Relaxed structures: amorphous Hf62Nb38 oxide

A learned potential made each cell by melting and quenching, and DFT then relaxed it at 0 K.

A cell of the glass, with its volume free (Hf20Nb12O70), relaxed in r2SCAN+rVV10:
102
Lattice="11.2107 0 0 0 11.2107 0 0 0 11.2107" pbc="T T T"
O 1.027 0.648 0.264
Hf 1.452 8.15 0.429
O 10.768 9.612 0.454
O 5.224 9.821 0.531
O 9.021 0.693 0.585
O 9.431 4.154 0.632
Hf 6.985 10.66 0.563
O 1.78 6.109 0.719
Hf 10.826 5.753 0.799
O 3.478 7.942 0.804
Hf 8.116 2.667 1.062
O 6.589 1.202 1.325
O 2.096 9.819 1.402
O 3.661 0.657 1.478
Hf 4.799 2.263 1.475
O 9.192 6.766 1.481
Hf 3.631 6.117 1.646
O 8.058 9.48 1.635
O 6.539 3.723 1.732
O 3.324 3.815 1.708
O 1.123 2.507 1.783
Hf 9.723 8.527 1.949
Nb 3.985 9.559 1.909
O 0.357 7.511 2.221
Hf 1.7 0.448 2.32
O 0.141 4.756 2.621
O 9.282 2.323 2.713
O 4.298 7.933 2.997
O 5.619 10.344 3.1
O 11.129 10.962 3.131
Nb 1.976 3.689 3.168
O 5.097 5.612 3.186
O 8.223 4.686 3.294
O 2.366 5.688 3.289
O 5.205 2.612 3.435
Nb 9.861 3.807 3.618
Nb 6.376 4.285 3.634
O 2.975 10.434 3.561
O 2.53 1.793 3.676
Hf 0.748 6.59 4.085
O 9.671 8.544 4.077
O 0.418 3.171 4.472
O 8.229 0.091 4.612
O 10.098 5.84 4.612
O 3.23 3.822 4.688
Hf 5.228 7.201 4.656
O 7.076 8.439 4.67
Hf 10.075 10.402 4.687
O 1.497 8.186 4.806
Nb 6.233 10.197 4.814
Hf 4.091 1.947 5.048
O 6.843 5.952 4.981
Hf 8.549 7 5.152
O 6.655 3.356 5.283
O 4.674 9.2 5.328
O 5.857 0.819 5.408
O 9.342 3.114 5.364
Hf 2.599 9.776 5.402
Hf 7.749 1.775 5.718
O 0.608 10.465 5.833
O 1.16 5.242 5.868
O 4.063 6.301 5.904
O 3.085 0.508 6.18
Nb 0.052 3.57 6.436
Hf 3.039 4.755 6.542
O 10.84 1.576 6.797
O 4.071 2.92 6.834
O 9.414 10.415 6.752
O 9.079 7.184 6.996
O 6.804 9.922 6.969
O 2.783 8.711 7.118
O 1.612 3.109 7.307
O 7.67 1.372 7.625
Nb 11.196 11.153 7.555
O 10.079 4.031 7.767
Hf 3.056 1.523 7.999
O 0.335 6.515 8.134
O 0.08 9.07 8.19
Nb 8.039 10.321 8.194
Nb 1.578 7.982 8.263
O 3.311 5.279 8.504
O 1.477 0.348 8.592
O 4.758 0.932 8.657
O 5.835 3.889 8.685
Nb 9.852 7.229 8.791
O 8.584 8.746 9.092
O 9.898 11.09 9.106
Hf 6.365 1.945 9.162
O 9.05 5.78 9.544
Hf 9.671 3.807 9.741
Nb 4.36 4.294 9.74
O 2.837 2.859 9.751
O 2.254 8.511 9.847
O 7.144 11.145 9.788
O 10.774 2.072 10.072
O 8.017 2.721 10.216
O 0.31 4.421 10.529
O 10.974 7.307 10.605
O 5.188 2.655 10.754
Nb 10.502 0.125 10.894
Hf 1.241 2.705 10.965
O 4.605 5.435 11.158
